Relaxed surfaces of ThCr2Si2C (P4/mmm)

Miller indices refer to the conventional cell with roughly a = 4.0 Å, c = 5.2 Å. A slab's termination, or an adsorbate's site, needn't be the most stable one. Unless it was free, the lattice is the bulk crystal's, which may come from another functional.

A (001) slab (6 C, 12 Cr, 12 Si and 6 Th atoms), relaxed in LDA:
36
Lattice="3.9547 0 0 0 7.9094 0 0 0 31.264" pbc="T T F"
Th 0 0 8.09
Si 1.977 2.015 8.95
Si 1.977 5.894 8.95
Cr 0 2.04 10.407
C 0 3.955 10.355
Cr 1.977 3.955 10.407
Cr 0 5.869 10.407
C 0 0 10.475
Cr 1.977 0 10.463
Si 1.977 1.981 11.777
Si 1.977 5.929 11.777
Th 0 0 13.021
Th 0 3.955 13.025
Si 1.977 1.978 14.246
Si 1.977 5.932 14.246
C 0 0 15.637
Cr 1.977 0 15.631
Cr 0 1.977 15.632
C 0 3.955 15.627
Cr 1.977 3.955 15.633
Cr 0 5.932 15.632
Si 1.977 1.977 17.018
Si 1.977 5.932 17.018
Th 0 0 18.239
Th 0 3.955 18.243
Si 1.977 1.974 19.487
Si 1.977 5.936 19.487
C 0 3.955 20.789
Cr 1.977 3.955 20.801
C 0 0 20.909
Cr 1.977 0 20.857
Cr 0 1.914 20.857
Cr 0 5.995 20.857
Si 1.977 1.939 22.314
Si 1.977 5.97 22.314
Th 0 3.955 23.174

A (001) slab (3 C, 6 Cr, 6 Si and 3 Th atoms), relaxed in LDA with the first 6 atoms held:
18
Lattice="3.9547 0 0 0 3.9547 0 0 0 30.0431" pbc="T T F"
Th 0 0 13.025
Si 1.977 1.977 14.246
C 0 0 15.632
Cr 1.977 0 15.632
Cr 0 1.977 15.632
Si 1.977 1.977 17.018
Th 0 0 8.03
Si 1.977 1.977 8.968
C 0 0 10.416
Cr 1.977 0 10.428
Cr 0 1.977 10.428
Si 1.977 1.977 11.805
Th 0 0 18.241
Si 1.977 1.977 19.483
C 0 0 20.842
Cr 1.977 0 20.868
Cr 0 1.977 20.868
Si 1.977 1.977 22.13

A (113) slab (14 C, 28 Cr, 28 Si and 14 Th atoms), relaxed in LDA:
84
Lattice="5.5928 0 0 0 19.7556 0 0 0 25.9539" pbc="T T F"
C 0 19.737 7.608
Si 0 17.91 7.975
Si 2.796 8.259 8.132
Cr 1.421 0.122 8.743
Cr 4.172 0.122 8.743
Th 2.796 5.226 8.717
Th 0 15.102 8.674
Cr 1.295 9.955 8.751
Cr 4.298 9.955 8.751
Si 2.796 2.097 8.889
Si 0 11.974 8.852
C 2.796 18.668 9.169
C 0 8.786 9.267
Si 0 5.735 9.487
Si 2.796 15.627 9.468
Th 0 2.744 10.026
Cr 1.383 7.649 10.041
Cr 4.21 7.649 10.041
Th 2.796 12.638 10.005
Cr 1.448 17.584 10.019
Cr 4.145 17.584 10.019
Si 2.796 9.614 10.457
Si 0 19.499 10.524
C 0 16.397 10.716
C 2.796 6.49 10.781
Si 2.796 3.368 11.049
Si 0 13.262 11.017
Cr 1.397 5.302 11.5
Cr 4.196 5.302 11.5
Th 0 10.27 11.523
Cr 1.391 15.199 11.473
Cr 4.201 15.199 11.473
Th 2.796 0.401 11.552
Si 0 7.23 11.933
Si 2.796 17.116 11.925
C 0 4.094 12.2
C 2.796 13.993 12.172
Si 2.796 10.899 12.547
Si 0 1.022 12.588
Cr 1.399 2.94 12.997
Cr 4.193 2.94 12.997
Th 2.796 7.881 12.977
Cr 1.399 12.822 12.956
Cr 4.193 12.822 12.956
Th 0 17.759 12.977
Si 2.796 4.863 13.407
Si 0 14.74 13.366
C 2.796 1.769 13.782
C 0 11.667 13.754
Si 0 8.532 14.021
Si 2.796 18.401 14.029
Th 0 5.492 14.431
Th 2.796 15.36 14.402
Cr 1.391 0.562 14.481
Cr 4.201 0.562 14.481
Cr 1.397 10.459 14.454
Cr 4.196 10.459 14.454
Si 0 2.5 14.937
Si 2.796 12.393 14.904
C 2.796 9.271 15.173
C 0 19.121 15.238
Si 0 16.019 15.43
Si 2.796 6.148 15.497
Th 2.796 3.124 15.949
Cr 1.383 8.113 15.913
Cr 4.21 8.113 15.913
Th 0 13.017 15.928
Cr 1.448 17.933 15.935
Cr 4.145 17.933 15.935
Si 2.796 0.134 16.486
Si 0 10.027 16.467
C 0 6.976 16.687
C 2.796 16.85 16.784
Si 0 3.787 17.102
Si 2.796 13.664 17.065
Cr 1.295 5.807 17.203
Cr 4.298 5.807 17.203
Th 2.796 10.535 17.237
Cr 1.421 15.639 17.211
Cr 4.172 15.639 17.211
Th 0 0.66 17.279
Si 2.796 7.503 17.822
Si 0 17.608 17.978
C 0 15.78 18.345

A (102) slab (10 C, 20 Cr, 20 Si and 10 Th atoms), relaxed in LDA:
60
Lattice="7.9094 0 0 0 9.4737 0 0 0 26.504" pbc="T T F"
Cr 0 9.127 8.145
Si 1.965 5.183 8.765
Si 5.945 5.183 8.765
C 0 7.495 8.817
Si 2.03 0.545 8.852
Si 5.88 0.545 8.852
C 3.955 7.602 8.923
Th 0 2.914 8.98
Th 3.955 2.982 8.985
Cr 2.042 7.579 9.016
Cr 5.867 7.579 9.016
Cr 3.955 5.947 9.978
Cr 0 5.963 9.999
Si 1.979 1.879 10.978
Si 5.93 1.879 10.978
Th 3.955 9.056 11.04
C 0 4.278 11.051
Cr 1.966 4.295 11.092
C 3.955 4.311 11.054
Cr 5.944 4.295 11.092
Th 0 9.046 11.051
Si 1.971 6.699 11.152
Si 5.939 6.699 11.152
Cr 3.955 2.641 12.143
Cr 0 2.64 12.187
C 0 0.996 13.246
Th 3.955 5.741 13.25
Si 1.976 8.068 13.195
Si 5.933 8.068 13.195
Cr 1.977 1.004 13.252
C 3.955 1.012 13.258
Cr 5.932 1.004 13.252
Si 1.978 3.413 13.309
Si 5.931 3.413 13.309
Th 0 5.74 13.254
Cr 3.955 8.841 14.317
Cr 0 8.841 14.361
Si 1.984 4.782 15.352
Si 5.925 4.782 15.352
C 0 7.17 15.45
Cr 1.989 7.187 15.412
Cr 5.92 7.187 15.412
Si 1.976 0.128 15.526
Si 5.934 0.128 15.526
Th 0 2.426 15.464
Th 3.955 2.436 15.453
C 3.955 7.203 15.453
Cr 0 5.534 16.526
Cr 3.955 5.518 16.505
Cr 1.913 3.902 17.488
Cr 5.997 3.902 17.488
Th 0 8.5 17.519
Th 3.955 8.567 17.524
C 0 3.879 17.581
Si 1.925 1.462 17.652
Si 5.984 1.462 17.652
C 3.955 3.986 17.687
Si 1.99 6.298 17.739
Si 5.919 6.298 17.739
Cr 3.955 2.355 18.359

A (101) slab (10 C, 20 Cr, 20 Si and 10 Th atoms), relaxed in LDA:
60
Lattice="3.9547 0 0 0 13.0893 0 0 0 31.3752" pbc="T T F"
C 0 2.167 7.893
Cr 1.977 1.953 7.971
Si 1.977 6.498 8.54
Si 1.977 12.805 8.499
Th 0 4.214 9.336
Cr 0 0.89 9.355
Th 0 10.77 9.428
Cr 0 7.276 9.518
Si 1.977 8.525 9.989
Si 1.977 1.989 10.25
C 0 12.771 10.935
C 0 6.235 11.004
Cr 1.977 6.249 11.019
Cr 1.977 12.776 10.975
Si 1.977 3.948 11.679
Si 1.977 10.449 11.666
Th 0 1.765 12.528
Th 0 8.322 12.527
Cr 0 11.563 12.524
Cr 0 5.015 12.556
Si 1.977 6.144 13.379
Si 1.977 12.676 13.362
C 0 3.831 14.121
Cr 1.977 3.838 14.119
C 0 10.388 14.103
Cr 1.977 10.4 14.117
Si 1.977 1.537 14.854
Si 1.977 8.096 14.852
Cr 0 2.64 15.685
Th 0 5.92 15.688
Cr 0 9.201 15.69
Th 0 12.465 15.688
Si 1.977 3.744 16.523
Si 1.977 10.303 16.521
Cr 1.977 1.441 17.258
C 0 1.452 17.272
C 0 8.009 17.254
Cr 1.977 8.003 17.256
Si 1.977 5.697 17.996
Si 1.977 12.254 18.014
Th 0 3.518 18.848
Cr 0 6.825 18.819
Th 0 10.075 18.847
Cr 0 0.277 18.851
Si 1.977 1.391 19.709
Si 1.977 7.892 19.696
C 0 5.606 20.371
Cr 1.977 5.592 20.356
C 0 12.159 20.441
Cr 1.977 12.154 20.4
Si 1.977 9.852 21.125
Si 1.977 3.315 21.386
Th 0 1.071 21.947
Cr 0 4.564 21.857
Th 0 7.626 22.039
Cr 0 10.95 22.02
Si 1.977 5.342 22.836
Si 1.977 12.125 22.876
Cr 1.977 9.887 23.405
C 0 9.674 23.482
